Relaxed crystal structures

MgSbAs (I212121), relaxed in r2SCAN+rVV10:
{"group": "I2_12_12_1", "cell": {"a": 8.752, "b": 7.664, "c": 4.796}, "sites": [["Mg", "4c", 0, 0.25, 0.8874], ["As", "4a", 0.0635, 0, 0.25], ["Sb", "4b", 0.25, 0.776, 0]]}
